Relaxed structures from a DFT study of these cases:
- solid Zr(C17H29)(C7H7) (C17H29 has SMILES CC(C)c1c[c-](C(C)C)c(C(C)C)c1C(C)C, C7H7 has SMILES C1=CC=C[CH-]C=C1); molecular crystal, 4 formula units per primitive cell
- gaseous Zr(C17H29)(C7H7) (C17H29 has SMILES CC(C)c1c[c-](C(C)C)c(C(C)C)c1C(C)C, C7H7 has SMILES C1=CC=C[CH-]C=C1); 4 formula units per primitive cell

They can include metastable forms, forms that only their symmetry keeps from distorting, and reference structures, such as a clean host or a free molecule. Many lattices were held, and may come from another functional.

The crystal (Zr(C17H29)(C7H7)), relaxed in rev-vdW-DF2 with the lattice free:
{"group": "P2_1/c", "cell": {"a": 14.949, "b": 8.588, "c": 16.285, "beta": 90.36}, "sites": [["C", "4e", 0.0218, 0.1752, 0.8335], ["C", "4e", 0.0309, 0.1742, 0.746], ["C", "4e", 0.0647, 0.0776, 0.8931], ["C", "4e", 0.0853, 0.075, 0.6965], ["C", "4e", 0.1127, 0.5199, 0.9605], ["C", "4e", 0.1276, 0.5457, 0.3796], ["C", "4e", 0.1445, 0.5471, 0.2221], ["C", "4e", 0.1634, 0.6008, 0.3035], ["C", "4e", 0.1806, 0.0399, 0.1151], ["C", "4e", 0.2095, 0.0381, 0.464], ["C", "4e", 0.2152, 0.0447, 0.3042], ["C", "4e", 0.2418, 0.1016, 0.3828], ["C", "4e", 0.2702, 0.1137, 0.2429], ["C", "4e", 0.2719, 0.5951, 0.9913], ["C", "4e", 0.2731, 0.0563, 0.1552], ["C", "4e", 0.3138, 0.21, 0.3705], ["C", "4e", 0.322, 0.6017, 0.655], ["C", "4e", 0.3314, 0.2177, 0.2835], ["C", "4e", 0.367, 0.2175, 0.9402], ["C", "4e", 0.3718, 0.0388, 0.9401], ["C", "4e", 0.3721, 0.0695, 0.68], ["C", "4e", 0.4058, 0.1895, 0.7431], ["C", "4e", 0.4613, 0.2107, 0.4461], ["C", "4e", 0.4776, 0.2053, 0.2046], ["H", "4e", 0.0034, 0.7314, 0.2863], ["H", "4e", 0.0186, 0.7294, 0.1424], ["H", "4e", 0.0522, 0.1064, 0.9575], ["H", "4e", 0.0661, 0.0749, 0.445], ["H", "4e", 0.086, 0.1023, 0.631], ["H", "4e", 0.0933, 0.5689, 0.0204], ["H", "4e", 0.104, 0.6127, 0.9143], ["H", "4e", 0.1373, 0.5396, 0.65], ["H", "4e", 0.1461, 0.153, 0.111], ["H", "4e", 0.1554, 0.5992, 0.4349], ["H", "4e", 0.1616, 0.5389, 0.7925], ["H", "4e", 0.1844, 0.5994, 0.1734], ["H", "4e", 0.1869, 0.5074, 0.5525], ["H", "4e", 0.2133, 0.1314, 0.5109], ["H", "4e", 0.2159, 0.6891, 0.3089], ["H", "4e", 0.2494, 0.6452, 0.0499], ["H", "4e", 0.2717, 0.6885, 0.9447], ["H", "4e", 0.2823, 0.6888, 0.6887], ["H", "4e", 0.3043, 0.5124, 0.4423], ["H", "4e", 0.3126, 0.1386, 0.1182], ["H", "4e", 0.3287, 0.1234, 0.6331], ["H", "4e", 0.3318, 0.2497, 0.4972], ["H", "4e", 0.3319, 0.6446, 0.592], ["H", "4e", 0.3334, 0.5232, 0.21], ["H", "4e", 0.3415, 0.5555, 0.9994], ["H", "4e", 0.3878, 0.5936, 0.6856], ["H", "4e", 0.4052, 0.5074, 0.3852], ["H", "4e", 0.4099, 0.5025, 0.4941], ["H", "4e", 0.4288, 0.0149, 0.6479], ["H", "4e", 0.4398, 0.1237, 0.7922], ["H", "4e", 0.4524, 0.1461, 0.149], ["H", "4e", 0.4579, 0.0825, 0.4463], ["H", "4e", 0.4638, 0.7246, 0.8135], ["H", "4e", 0.4956, 0.2484, 0.5029], ["H", "4e", 0.4969, 0.746, 0.1062], ["H", "4e", 0.4997, 0.6158, 0.2517], ["Zr", "4e", 0.1752, 0.1742, 0.8042]]}

A free molecule (24 C, 36 H and 1 Zr atoms), relaxed in rev-vdW-DF2:
61
pbc="F F F"
H 2.782 2.607 -1.685
H 1.345 2.646 -2.732
H 2.921 2.163 -3.408
H 3.941 0.375 -1.182
H 3.182 -1.159 -1.678
H 3.918 -0.082 -2.897
H 2.314 1.872 2.844
H 1.311 1.949 4.317
H 0.755 2.726 2.807
H 0.841 -1.608 3.174
H 1.461 -0.56 4.48
H 2.372 -0.726 2.962
H -2.252 2.915 -1.218
H -1.933 3.075 -2.959
H -0.626 3.362 -1.776
H -2.834 0.731 -3.323
H -3.106 0.422 -1.596
H -2.067 -0.673 -2.533
H -3.133 2.767 2.024
H -1.591 3.251 1.268
H -1.59 2.328 2.788
H -3.803 0.312 2.097
H -2.236 -0.27 2.704
H -2.879 -0.902 1.172
H 1.474 0.155 -3.003
H -0.418 0.528 3.255
H -0.448 1.136 -2.958
H -2.72 1.319 0.125
H 1.556 -2.791 -2.547
H 2.691 -3.178 -0.493
H -0.78 -2.677 -2.947
H 1.773 -3.505 1.665
H -2.562 -2.902 -1.384
H -0.518 -3.571 2.309
H -2.439 -3.302 0.948
H 2.576 0.114 0.708
C 2.273 2.097 -2.519
C 3.333 -0.109 -1.964
C 1.278 1.851 3.22
C 1.358 -0.661 3.388
C -1.502 2.735 -2.003
C -2.351 0.38 -2.396
C -2.098 2.446 1.82
C -2.789 0.004 1.792
C 2.002 0.626 -2.152
C 0.59 0.535 2.809
C -1.118 1.244 -2.086
C -2.098 1.134 1.013
C 0.92 -3.021 -1.69
C 1.603 -3.254 -0.454
C -0.49 -2.944 -1.929
C 1.049 -3.452 0.85
C -1.56 -3.085 -0.991
C -0.327 -3.485 1.237
C -1.486 -3.324 0.416
C 1.554 0.342 0.409
C 1.112 0.552 -0.929
C 0.45 0.491 1.301
C -0.298 0.824 -0.878
C -0.709 0.787 0.505
Zr 0.024 -1.559 -0.098
